Relaxed point defects in Sc3Ga5O12 (Ia-3d)

Each is one defect in a periodic cell, named by the atoms that it adds and removes. Nearby atoms may have rearranged, and its site needn't be the most stable one. Unless it was free, the lattice is the bulk crystal's, which may come from another functional.

One interstitial As atom (AsGa20O48Sc12, charge -3), loosely relaxed in r2SCAN:
81
Lattice="5.975 5.975 -5.975 5.975 5.975 5.975 5.975 -5.975 -5.975" pbc="T T T"
As 10.476 2.02 -9.801
Ga 10.439 -0.052 -8.916
O 13.215 2.543 -8.787
Ga 11.888 3.072 -7.629
O 8.897 0.199 -7.512
O 8.133 3.19 -7.078
O 11.188 1.852 -6.42
O 7.149 -1.34 -6.305
O 12.715 4.182 -6.338
Ga 9.248 4.5 -6.257
O 6.786 -4.087 -6.216
Ga 9.014 -1.31 -6.22
Ga 11.868 0.108 -6.071
Sc 15.009 4.525 -6.045
Sc 9.012 1.577 -5.833
O 6.748 1.559 -5.596
O 7.988 5.664 -5.541
O 13.84 6.213 -5.307
O 10.091 -0.204 -5.191
O 14.245 2.722 -4.856
O 9.79 3.344 -4.867
O 8.673 -2.624 -4.82
Sc 6.577 -2.665 -4.684
Ga 6.065 2.99 -4.545
Sc 12.008 3.043 -4.547
O 12.273 0.887 -4.301
O 11.69 5.291 -4.205
O 5.934 5.82 -4.234
O 6.152 -0.73 -3.952
O 15.269 4.766 -3.831
O 8.719 1.228 -3.711
O 9.259 7.131 -3.718
O 4.862 2.324 -3.331
O 7.257 3.629 -3.328
Sc 13.49 5.873 -3.154
Ga 3.054 3.035 -3.05
Sc 7.504 5.811 -3.092
Sc 10.519 0.048 -2.955
Ga 7.516 0.065 -2.971
Ga 9.064 2.987 -2.966
Ga 10.461 5.954 -3.04
O 13.055 7.92 -3.037
Sc 4.463 0.116 -2.829
O 13.128 3.703 -2.789
O 10.871 2.332 -2.681
O 8.789 -1.105 -2.337
O 2.722 1.313 -2.273
O 9.27 4.787 -2.322
O 4.457 -1.81 -1.907
O 6.349 0.819 -1.817
O 5.708 5.209 -1.834
O 11.575 6.482 -1.696
Sc 5.99 3.051 -1.461
Sc 11.919 8.609 -1.468
Ga 11.98 3.164 -1.406
O 3.784 3.328 -1.251
O 8.357 2.646 -1.229
O 9.685 8.623 -1.236
O 7.741 6.343 -0.858
O 10.189 0.282 -0.683
O 4.267 0.084 -0.574
O 10.805 3.971 -0.152
Ga 0.137 -0.064 -0.087
Sc 8.752 4.518 -0.072
Ga 8.905 7.481 -0.066
Ga 6.087 0.098 -0.023
Sc 3.047 1.577 0.019
Ga 11.735 5.848 0.106
O 11.358 9.946 0.05
Ga 9.095 1.597 0.18
O 6.504 4.368 0.239
O 5.474 1.936 0.317
O 10.037 6.323 0.764
O 8.176 3.004 1.101
Ga 6.296 3.019 1.519
O 8.684 4.985 2.397
O 5.04 3.654 2.777
Ga 3.178 3.019 2.948
Ga 7.473 6.226 2.902
Ga 8.746 3.188 3.043
O 6.278 5.542 4.048

One interstitial As atom (AsGa20O48Sc12, charge -1), loosely relaxed in r2SCAN:
81
Lattice="5.975 5.975 -5.975 5.975 5.975 5.975 5.975 -5.975 -5.975" pbc="T T T"
O 11.801 0.207 -10.199
As 10.638 1.722 -10.175
O 13.141 2.423 -8.803
Ga 10.276 -0.009 -8.689
Ga 11.865 3.027 -7.624
O 8.83 0.253 -7.484
O 8.25 3.239 -7.085
O 11.128 1.792 -6.468
O 7.184 -1.333 -6.324
O 12.614 4.137 -6.339
O 6.806 -4.095 -6.246
Ga 9.013 -1.342 -6.173
Ga 11.912 0.06 -6.017
Ga 9.095 4.503 -6.033
Sc 14.993 4.491 -6.038
Sc 9.046 1.552 -5.787
O 6.797 1.629 -5.648
O 7.91 5.692 -5.345
O 13.781 6.197 -5.341
O 10.118 -0.254 -5.179
O 8.659 -2.679 -4.816
O 14.241 2.737 -4.838
O 9.779 3.318 -4.801
Sc 6.577 -2.59 -4.678
Ga 6.083 2.95 -4.524
Sc 11.985 3.045 -4.505
O 12.217 0.89 -4.267
O 11.648 5.292 -4.204
O 6.218 -0.629 -4.027
O 15.279 4.807 -3.795
O 8.736 1.222 -3.664
O 9.264 7.123 -3.668
O 4.859 2.309 -3.336
O 7.229 3.696 -3.317
Sc 13.434 5.893 -3.183
O 13.126 8.103 -3.097
Sc 10.503 -0.043 -2.951
Sc 4.456 0.105 -2.957
Ga 3.06 3.062 -3.037
Sc 7.493 5.896 -3.032
Ga 10.46 5.95 -2.986
Ga 7.511 0.082 -2.935
Ga 9.056 2.997 -2.917
O 13.127 3.735 -2.804
O 10.864 2.355 -2.64
O 4.547 -1.991 -2.454
O 8.698 -1.173 -2.328
O 9.245 4.806 -2.27
O 2.735 1.344 -2.237
O 6.291 0.801 -1.808
O 5.712 5.258 -1.822
O 11.671 6.557 -1.759
Sc 6.005 3.015 -1.483
Sc 11.938 8.743 -1.471
Ga 12.008 3.17 -1.408
O 8.271 2.639 -1.199
O 3.826 3.358 -1.244
O 9.708 8.641 -1.203
O 10.175 0.179 -0.813
O 7.741 6.343 -0.794
O 4.195 -0.139 -0.681
O 10.873 4.024 -0.168
Ga 0.128 -0.059 -0.112
Ga 6.01 0.028 -0.048
Ga 9.059 1.489 0.036
Sc 3.062 1.558 0.005
Sc 8.853 4.538 -0.023
Ga 11.813 5.902 0.049
Ga 8.918 7.49 -0.032
O 11.388 10.01 0.143
O 5.384 1.863 0.33
O 6.623 4.254 0.28
O 10.105 6.345 0.731
O 8.703 2.965 1.225
Ga 6.175 2.995 1.53
O 8.607 5.097 2.306
O 4.962 3.674 2.774
Ga 3.112 2.979 2.977
Ga 8.776 3.353 3.049
Ga 7.44 6.306 2.952
O 6.342 5.417 4.067

One interstitial As atom (AsGa20O48Sc12, charge +1), loosely relaxed in r2SCAN:
81
Lattice="5.975 5.975 -5.975 5.975 5.975 5.975 5.975 -5.975 -5.975" pbc="T T T"
O 11.774 0.724 -10.01
Ga 10.474 0.015 -8.949
Ga 14.838 2.995 -8.828
O 13.056 2.433 -8.611
O 9.28 1.202 -8.254
Ga 11.895 3.209 -7.463
O 8.193 3.313 -7.163
O 7.766 -0.245 -6.718
O 11.16 1.947 -6.355
O 6.698 -4.116 -6.201
Ga 12.022 0.31 -6.245
O 12.634 4.259 -6.193
Ga 8.831 -1.539 -6.08
Sc 8.934 1.528 -6.036
Ga 8.941 4.491 -6.005
Ga 6.006 0.042 -5.886
Sc 14.917 4.543 -5.882
Ga 5.994 5.988 -5.856
Ga 11.879 6.032 -5.914
O 10.244 -0.41 -5.655
O 6.7 1.827 -5.678
O 7.782 5.658 -5.228
O 13.654 6.342 -5.158
O 8.289 -2.656 -4.75
O 14.172 2.754 -4.771
O 9.707 3.332 -4.825
Ga 5.994 3.002 -4.48
Sc 11.959 3.086 -4.469
Sc 5.998 -2.956 -4.425
O 12.366 0.826 -4.394
O 6.317 -0.656 -4.094
O 11.593 5.296 -4.096
O 8.768 1.066 -4.008
O 15.246 4.824 -3.686
O 9.109 7.069 -3.581
O 4.774 2.303 -3.318
O 7.178 3.635 -3.233
O 13.139 8.228 -3.229
Ga 8.991 2.967 -3.103
Sc 4.46 0.036 -2.959
Ga 14.91 3 -2.995
Sc 7.493 5.825 -2.996
Sc 13.419 6.012 -2.983
Ga 7.524 0.167 -2.935
Ga 10.396 5.959 -2.891
O 4.721 -2.134 -2.69
O 10.907 2.387 -2.722
O 13.152 3.797 -2.661
O 2.666 1.189 -2.295
Sc 10.174 0.498 -2.243
O 9.282 4.655 -2.161
O 8.677 -1.073 -2.121
O 6.147 0.729 -1.808
O 5.736 5.197 -1.803
O 8.568 1.743 -1.72
O 11.594 6.712 -1.736
Sc 5.81 2.885 -1.528
Sc 11.897 8.869 -1.464
Ga 12.019 3.071 -1.44
O 3.662 3.231 -1.199
O 9.628 8.717 -1.064
O 4.118 -0.242 -0.679
O 7.857 6.239 -0.733
O 10.108 0.333 -0.22
O 11.291 4.221 -0.226
O 7.404 3.315 -0.083
Sc 2.968 1.488 0.098
Ga 8.727 1.679 0.103
Sc 9.145 4.546 0.097
Ga 8.939 7.498 0.083
O 5.164 1.865 0.328
O 11.301 10.133 0.276
O 10.135 6.309 0.8
O 9.753 2.747 1.189
Ga 6.228 2.968 1.364
As 5.088 4.991 1.922
O 8.541 4.8 2.23
O 4.719 3.248 2.725
Ga 8.944 3.027 2.996
Ga 7.409 6.05 2.958
O 6.141 5.452 4.159

One interstitial As atom (AsGa20O48Sc12, charge +3), loosely relaxed in r2SCAN:
81
Lattice="5.975 5.975 -5.975 5.975 5.975 5.975 5.975 -5.975 -5.975" pbc="T T T"
O 11.617 0.789 -10.114
Ga 10.375 0.014 -8.939
O 13.065 2.366 -8.792
O 9.114 1.144 -8.214
Ga 11.904 3.044 -7.543
O 8.137 3.353 -7.152
O 7.478 -0.815 -6.963
O 11.21 1.832 -6.383
O 12.655 4.134 -6.3
Ga 8.811 -1.767 -6.118
Ga 11.936 0.041 -6.148
Sc 8.994 1.56 -6.021
Sc 14.873 4.419 -5.953
Ga 11.922 5.921 -6.004
Ga 8.959 4.47 -5.946
O 7.432 -3.269 -5.803
O 9.907 -0.264 -5.828
O 6.788 1.642 -5.72
Ga 6.044 5.789 -5.654
O 7.841 5.704 -5.179
O 13.703 6.116 -5.247
O 14.277 2.681 -4.955
O 9.692 3.226 -4.792
Ga 6.022 2.86 -4.558
Sc 11.954 2.979 -4.576
Sc 5.714 -2.94 -4.431
O 6.464 -0.896 -4.242
O 11.991 0.711 -4.244
O 11.597 5.166 -4.169
Sc 10.162 -0.595 -3.862
O 8.723 1.106 -3.765
O 15.255 4.746 -3.747
O 9.232 7.107 -3.656
O 4.824 2.19 -3.388
O 7.135 3.652 -3.355
O 13.014 8.078 -3.349
Sc 13.379 5.881 -3.056
Sc 4.347 -0.001 -3.006
Ga 7.469 -0.036 -2.975
Ga 8.889 2.978 -2.994
Sc 7.468 5.92 -2.959
Ga 10.418 5.884 -2.976
Ga 14.787 8.966 -2.971
O 13.126 3.455 -2.918
Ga 8.864 8.851 -2.883
O 4.68 -2.214 -2.694
O 2.665 1.034 -2.533
O 8.728 -1.223 -2.266
O 10.755 2.522 -2.292
O 9.17 4.756 -2.268
As 10.723 0.806 -1.964
O 6.22 0.644 -1.86
O 5.709 5.257 -1.933
O 11.598 6.599 -1.786
Sc 5.924 2.934 -1.536
Sc 12.007 8.683 -1.51
O 12.372 0.635 -1.365
O 3.763 3.108 -1.277
Ga 12.361 3.327 -1.296
O 9.801 8.607 -1.273
O 8.145 2.631 -1.176
O 7.789 6.293 -0.773
O 4.126 -0.29 -0.696
O 10.101 0.441 -0.343
O 11.062 4.067 -0.221
Ga 9.046 7.415 -0.068
Sc 8.888 4.459 0.012
Ga 11.918 5.857 0.03
Sc 3.235 1.468 0.125
Ga 8.668 1.547 0.177
O 6.547 4.188 0.221
O 11.352 10.051 0.157
O 5.37 1.754 0.304
O 10.137 6.201 0.74
O 9.544 2.678 1.256
Ga 5.879 3.075 1.528
O 3.731 3.47 1.48
O 8.499 4.737 2.205
Ga 7.232 5.861 2.913
Ga 8.994 8.833 2.875
O 5.767 4.328 3.065

One interstitial As atom (AsGa20O48Sc12, charge +5), loosely relaxed in r2SCAN:
81
Lattice="5.975 5.975 -5.975 5.975 5.975 5.975 5.975 -5.975 -5.975" pbc="T T T"
O 11.3 0.692 -9.958
Ga 10.263 -0.646 -8.886
O 12.995 2.05 -8.734
O 10.934 3.288 -8.591
As 11.302 1.517 -8.231
O 9.566 1.108 -8.107
Ga 12.603 3.554 -7.581
O 8.284 3.21 -7.122
O 7.799 -0.269 -6.676
O 11.639 1.971 -6.532
O 6.555 -4.212 -6.153
Ga 9.101 -1.431 -6.064
O 12.787 4.396 -6.036
Sc 15.03 4.372 -6.025
Ga 17.81 5.949 -5.952
Sc 8.801 1.473 -5.908
Ga 8.989 4.42 -5.945
O 6.699 1.8 -5.634
O 10.256 -0.152 -5.355
O 7.725 5.606 -5.209
O 13.37 6.841 -5.088
O 8.375 -2.71 -4.961
O 14.224 2.604 -4.86
O 9.707 3.167 -4.803
Sc 5.863 -2.865 -4.651
Ga 5.975 2.965 -4.455
Sc 11.98 3.055 -4.509
O 6.175 -0.806 -4.115
O 12.343 0.723 -4.14
O 11.56 5.263 -4.142
O 14.901 4.9 -3.998
O 8.694 1.053 -3.689
O 9.228 7.108 -3.68
O 4.734 2.239 -3.317
O 7.08 3.699 -3.192
O 13.084 8.377 -3.153
Sc 10.585 0.071 -3.14
Ga 14.829 2.96 -3.074
Sc 13.27 6.01 -3.12
Ga 7.43 -0.022 -3.025
Sc 4.457 0.2 -3.033
Ga 9.019 2.89 -2.974
Sc 7.608 5.796 -3.025
Ga 10.441 5.969 -2.904
O 10.809 2.177 -2.716
O 13.081 3.698 -2.729
O 8.214 -1.526 -2.259
O 9.276 4.714 -2.307
O 2.635 1.338 -2.081
O 6.253 0.716 -1.821
O 5.791 5.768 -1.838
O 11.655 6.724 -1.8
O 3.948 3.908 -1.646
Sc 6.089 2.804 -1.478
Ga 11.966 2.911 -1.524
Sc 11.952 8.985 -1.484
O 8.3 2.637 -1.213
O 9.724 8.66 -1.24
O 4.137 -0.344 -0.741
O 9.959 0.194 -0.695
O 7.912 6.172 -0.728
O 11.233 4.148 -0.378
Sc 9.006 4.448 -0.109
Ga 11.963 5.96 -0.021
Ga 9.049 7.421 -0.044
Ga 5.843 0.115 0.052
Sc 2.848 1.367 0.094
Ga 8.906 1.479 0.083
Ga 6.168 5.942 0.108
O 4.984 1.944 0.202
O 6.719 4.095 0.21
O 11.187 10.149 0.391
O 10.196 6.24 0.716
O 9.628 2.783 1.213
Ga 5.992 2.924 1.443
O 8.787 4.919 2.467
O 4.813 3.81 2.618
Ga 3.153 2.957 2.826
Ga 8.865 3.111 2.991
Ga 7.505 6.031 3.136
O 6.227 5.286 4.208

One interstitial As atom (AsGa20O48Sc12, charge -2, atomic moments summing to 0.8 μB), loosely relaxed in r2SCAN:
81
Lattice="5.975 5.975 -5.975 5.975 5.975 5.975 5.975 -5.975 -5.975" pbc="T T T"
O 11.856 0.149 -10.183
As 10.5 1.928 -9.949
Ga 10.356 -0.058 -8.789
O 13.179 2.51 -8.779
Ga 11.888 3.063 -7.6
O 8.889 0.199 -7.49
O 8.14 3.191 -7.058
O 11.172 1.814 -6.437
O 7.162 -1.34 -6.297
O 12.684 4.168 -6.321
O 6.803 -4.088 -6.232
Ga 9.02 -1.332 -6.188
Ga 9.206 4.491 -6.205
Ga 11.89 0.086 -6.039
Sc 15.014 4.511 -6.027
Sc 9.022 1.562 -5.799
O 6.763 1.556 -5.59
O 7.955 5.649 -5.455
O 13.828 6.194 -5.307
O 10.102 -0.225 -5.172
O 8.676 -2.65 -4.806
O 14.247 2.726 -4.84
O 9.792 3.329 -4.85
Sc 6.593 -2.658 -4.686
Ga 6.073 2.942 -4.524
Sc 12.003 3.035 -4.521
O 12.265 0.879 -4.278
O 11.679 5.286 -4.188
O 6.156 -0.736 -3.951
O 15.281 4.768 -3.808
O 8.712 1.226 -3.687
O 9.253 7.128 -3.687
O 4.863 2.302 -3.312
O 7.237 3.679 -3.335
Sc 13.467 5.866 -3.153
Sc 7.5 5.852 -3.064
Ga 7.513 0.051 -2.957
Ga 3.054 3.031 -3.035
Ga 9.052 2.998 -2.958
Ga 10.459 5.952 -3.014
O 13.106 7.941 -3.012
Sc 10.52 0.024 -2.94
Sc 4.461 0.116 -2.855
O 13.13 3.704 -2.783
O 10.859 2.334 -2.665
O 8.774 -1.134 -2.336
O 2.727 1.306 -2.256
O 9.26 4.792 -2.299
O 4.423 -1.888 -1.978
O 6.334 0.797 -1.808
O 5.721 5.221 -1.827
O 11.59 6.506 -1.696
Sc 6.003 3.033 -1.453
Sc 11.934 8.655 -1.457
Ga 11.981 3.159 -1.403
O 8.311 2.649 -1.225
O 3.798 3.327 -1.238
O 9.702 8.642 -1.205
O 7.751 6.344 -0.829
O 10.184 0.251 -0.724
O 4.248 0.026 -0.58
O 10.818 3.981 -0.15
Ga 0.136 -0.061 -0.079
Sc 8.783 4.532 -0.054
Ga 6.07 0.074 -0.016
Sc 3.05 1.563 0.026
Ga 8.918 7.486 -0.044
Ga 9.066 1.554 0.111
Ga 11.75 5.852 0.099
O 11.383 9.989 0.13
O 5.483 1.912 0.337
O 6.554 4.331 0.253
O 10.058 6.33 0.777
O 8.287 2.981 1.153
Ga 6.33 2.994 1.539
O 8.677 4.994 2.379
O 5.047 3.631 2.781
Ga 7.471 6.224 2.923
Ga 3.175 3.004 2.968
Ga 8.794 3.211 3.08
O 6.297 5.494 4.066

One interstitial As atom (AsGa20O48Sc12, atomic moments summing to 0.7 μB), loosely relaxed in r2SCAN:
81
Lattice="5.975 5.975 -5.975 5.975 5.975 5.975 5.975 -5.975 -5.975" pbc="T T T"
Ga 11.96 0.013 -11.83
O 11.767 0.719 -10.002
Ga 10.488 0.02 -8.897
Ga 14.861 2.973 -8.813
O 13.058 2.453 -8.618
O 9.285 1.229 -8.255
Ga 11.92 3.277 -7.486
O 8.181 3.338 -7.177
O 7.745 -0.288 -6.714
O 11.218 2.046 -6.358
O 6.694 -4.116 -6.2
Ga 12.011 0.356 -6.202
O 12.668 4.295 -6.2
Ga 8.909 -1.493 -6.012
Sc 8.941 1.541 -6.045
Ga 8.937 4.496 -6.006
O 10.188 -0.137 -5.89
Ga 6.017 0.031 -5.884
Sc 14.931 4.547 -5.876
Ga 11.891 6.034 -5.907
O 6.704 1.823 -5.663
O 7.775 5.656 -5.221
O 13.675 6.344 -5.148
O 8.274 -2.685 -4.75
O 14.202 2.794 -4.759
O 9.692 3.34 -4.82
Ga 5.985 2.984 -4.462
Sc 11.966 3.072 -4.484
Sc 6.01 -2.956 -4.428
O 12.386 0.92 -4.396
O 6.328 -0.658 -4.089
O 11.596 5.304 -4.093
O 8.768 1.059 -4.016
O 15.255 4.836 -3.643
O 9.101 7.058 -3.569
O 4.761 2.303 -3.294
O 7.179 3.61 -3.221
O 13.158 8.216 -3.24
Ga 8.996 2.947 -3.096
Ga 14.894 3.002 -2.969
Sc 7.491 5.801 -2.987
Sc 13.432 6.009 -2.965
Sc 4.44 0.052 -2.948
Ga 7.534 0.171 -2.924
Ga 10.402 5.962 -2.883
O 4.71 -2.106 -2.705
O 10.903 2.381 -2.718
O 13.142 3.792 -2.663
Sc 10.221 0.44 -2.335
O 2.631 1.164 -2.316
O 9.28 4.65 -2.162
O 8.683 -1.09 -2.124
O 6.147 0.738 -1.808
O 5.783 5.192 -1.797
O 8.595 1.695 -1.739
O 11.596 6.707 -1.723
Sc 5.797 2.901 -1.506
Ga 12.015 3.072 -1.44
Sc 11.923 8.889 -1.443
O 3.651 3.23 -1.174
O 9.601 8.713 -1.031
O 4.116 -0.245 -0.686
O 7.854 6.235 -0.712
O 10.122 0.327 -0.27
O 11.277 4.218 -0.226
O 7.427 3.275 -0.098
Sc 2.955 1.495 0.095
Ga 8.754 1.662 0.084
Sc 9.141 4.543 0.098
Ga 8.924 7.494 0.117
O 5.163 1.828 0.335
O 11.294 10.129 0.308
O 10.136 6.306 0.819
O 9.765 2.741 1.181
Ga 6.237 2.941 1.352
As 4.861 4.778 1.764
O 8.496 4.788 2.203
O 4.788 3.152 2.843
Ga 7.334 6.028 2.92
Ga 8.943 3.032 2.98
O 6.128 5.438 4.18

One interstitial As atom (AsGa20O48Sc12, charge +2, atomic moments summing to 0.7 μB), loosely relaxed in r2SCAN:
81
Lattice="5.975 5.975 -5.975 5.975 5.975 5.975 5.975 -5.975 -5.975" pbc="T T T"
O 11.768 0.75 -10.02
Ga 10.465 0.018 -8.984
Ga 14.872 2.978 -8.872
O 13.091 2.409 -8.613
O 9.298 1.202 -8.235
Ga 11.923 3.172 -7.461
O 8.192 3.312 -7.144
O 7.797 -0.236 -6.691
Ga 12.053 0.297 -6.309
O 11.194 1.936 -6.305
O 6.684 -4.119 -6.211
O 12.66 4.26 -6.215
Ga 8.846 -1.552 -6.082
Sc 8.915 1.555 -6.038
Ga 8.943 4.499 -5.996
Ga 6.003 0.028 -5.906
Sc 14.904 4.529 -5.883
Ga 5.99 5.986 -5.84
O 6.693 1.821 -5.681
O 10.326 -0.499 -5.63
O 7.79 5.675 -5.227
O 13.601 6.374 -5.136
O 8.293 -2.664 -4.759
O 14.143 2.708 -4.786
O 9.702 3.329 -4.827
Ga 5.989 2.993 -4.473
Sc 11.944 3.148 -4.471
Sc 6.001 -2.956 -4.431
O 12.36 0.612 -4.406
O 6.303 -0.681 -4.118
O 11.577 5.268 -4.122
As 11.011 -0.8 -3.989
O 8.756 1.087 -3.974
O 15.229 4.823 -3.713
O 9.154 7.084 -3.591
O 4.761 2.285 -3.327
O 7.17 3.646 -3.238
O 13.156 8.217 -3.184
Ga 8.98 2.991 -3.103
Ga 2.99 -2.944 -2.958
Sc 4.464 0.021 -2.975
Ga 7.509 0.126 -2.974
Ga 14.906 2.997 -3.013
Sc 7.501 5.864 -3.017
Sc 13.425 6.005 -2.966
Ga 10.405 5.941 -2.893
O 10.928 2.363 -2.755
O 4.755 -2.169 -2.688
O 13.153 3.81 -2.667
O 2.648 1.211 -2.265
O 9.28 4.661 -2.164
O 8.695 -1.062 -2.129
Sc 10.105 0.57 -2.129
O 6.175 0.731 -1.831
O 5.73 5.207 -1.844
O 11.614 6.699 -1.752
O 8.563 1.873 -1.634
Sc 5.817 2.896 -1.539
Ga 12.018 3.068 -1.454
Sc 11.919 8.882 -1.444
O 3.675 3.25 -1.225
O 9.671 8.729 -1.115
O 7.878 6.26 -0.773
O 4.116 -0.271 -0.733
O 11.281 4.213 -0.243
O 10.074 0.326 -0.149
Ga 5.891 0.031 0.018
Sc 2.959 1.483 0.042
O 7.256 3.44 0.023
Ga 8.968 7.509 0.039
Sc 9.124 4.552 0.095
Ga 8.713 1.682 0.166
O 5.119 1.816 0.292
O 11.299 10.132 0.289
O 10.13 6.302 0.775
O 9.726 2.776 1.198
Ga 6.174 2.801 1.404
O 8.588 4.811 2.288
O 4.793 3.326 2.632
Ga 7.434 6.014 3.032
O 6.112 5.458 4.188

One interstitial As atom (AsGa20O48Sc12, charge +4, atomic moments summing to 0.9 μB), loosely relaxed in r2SCAN:
81
Lattice="5.975 5.975 -5.975 5.975 5.975 5.975 5.975 -5.975 -5.975" pbc="T T T"
O 11.578 0.788 -10.188
Ga 10.376 0.011 -8.985
O 13.052 2.301 -8.786
O 9.142 1.153 -8.223
Ga 11.901 3.026 -7.549
O 8.141 3.358 -7.182
O 7.491 -0.81 -6.976
O 11.226 1.828 -6.348
O 12.648 4.132 -6.316
Ga 11.901 0.034 -6.155
Ga 8.803 -1.77 -6.105
Sc 9.02 1.576 -6.107
Sc 14.868 4.391 -5.965
Ga 11.919 5.918 -6.014
Ga 5.973 -0.102 -5.918
Ga 8.943 4.468 -5.947
O 7.431 -3.281 -5.818
O 9.872 -0.252 -5.768
O 6.86 1.638 -5.661
Ga 6.027 5.785 -5.711
O 13.714 6.11 -5.271
O 7.816 5.71 -5.209
O 14.254 2.671 -4.953
O 9.638 3.2 -4.791
Ga 6.015 2.87 -4.556
Sc 11.949 3.019 -4.57
Sc 5.722 -2.959 -4.45
O 6.585 -0.922 -4.266
O 11.595 5.167 -4.17
O 11.893 0.732 -4.109
Sc 10.163 -0.692 -3.835
O 15.249 4.744 -3.768
O 9.23 7.082 -3.673
O 8.884 1.076 -3.455
O 4.821 2.207 -3.378
O 7.118 3.676 -3.355
O 13.022 8.069 -3.357
Sc 13.391 5.878 -3.079
Sc 4.351 0.013 -2.991
Ga 8.862 3.043 -2.973
Sc 7.458 5.929 -2.974
Ga 10.434 5.9 -2.962
Ga 7.486 -0.087 -2.914
O 13.131 3.467 -2.924
Ga 8.855 8.794 -2.87
O 4.698 -2.215 -2.717
O 2.663 1.029 -2.536
O 8.747 -1.293 -2.258
O 10.76 2.614 -2.321
O 9.165 4.797 -2.257
As 10.749 0.93 -2.056
O 6.219 0.642 -1.868
O 5.696 5.284 -1.944
O 11.623 6.604 -1.771
Sc 5.902 2.953 -1.533
Sc 12.017 8.674 -1.503
O 12.353 0.633 -1.414
O 3.754 3.116 -1.275
Ga 12.393 3.4 -1.287
O 9.806 8.559 -1.266
O 8.115 2.71 -1.149
O 4.123 -0.303 -0.698
O 7.773 6.269 -0.712
O 10.051 0.465 -0.515
O 11.071 4.09 -0.211
Sc 8.898 4.466 0.017
Ga 9.048 7.395 -0.04
Sc 3.231 1.459 0.118
Ga 8.651 1.556 0.14
O 11.335 10.045 0.141
O 5.373 1.744 0.289
O 6.463 4.217 0.258
O 10.177 6.216 0.776
O 9.552 2.658 1.234
Ga 5.871 3.038 1.531
O 3.723 3.424 1.478
O 8.496 4.732 2.178
Ga 7.245 5.841 2.917
Ga 8.989 8.835 2.876
Ga 8.82 2.991 2.975
O 5.764 4.316 3.092
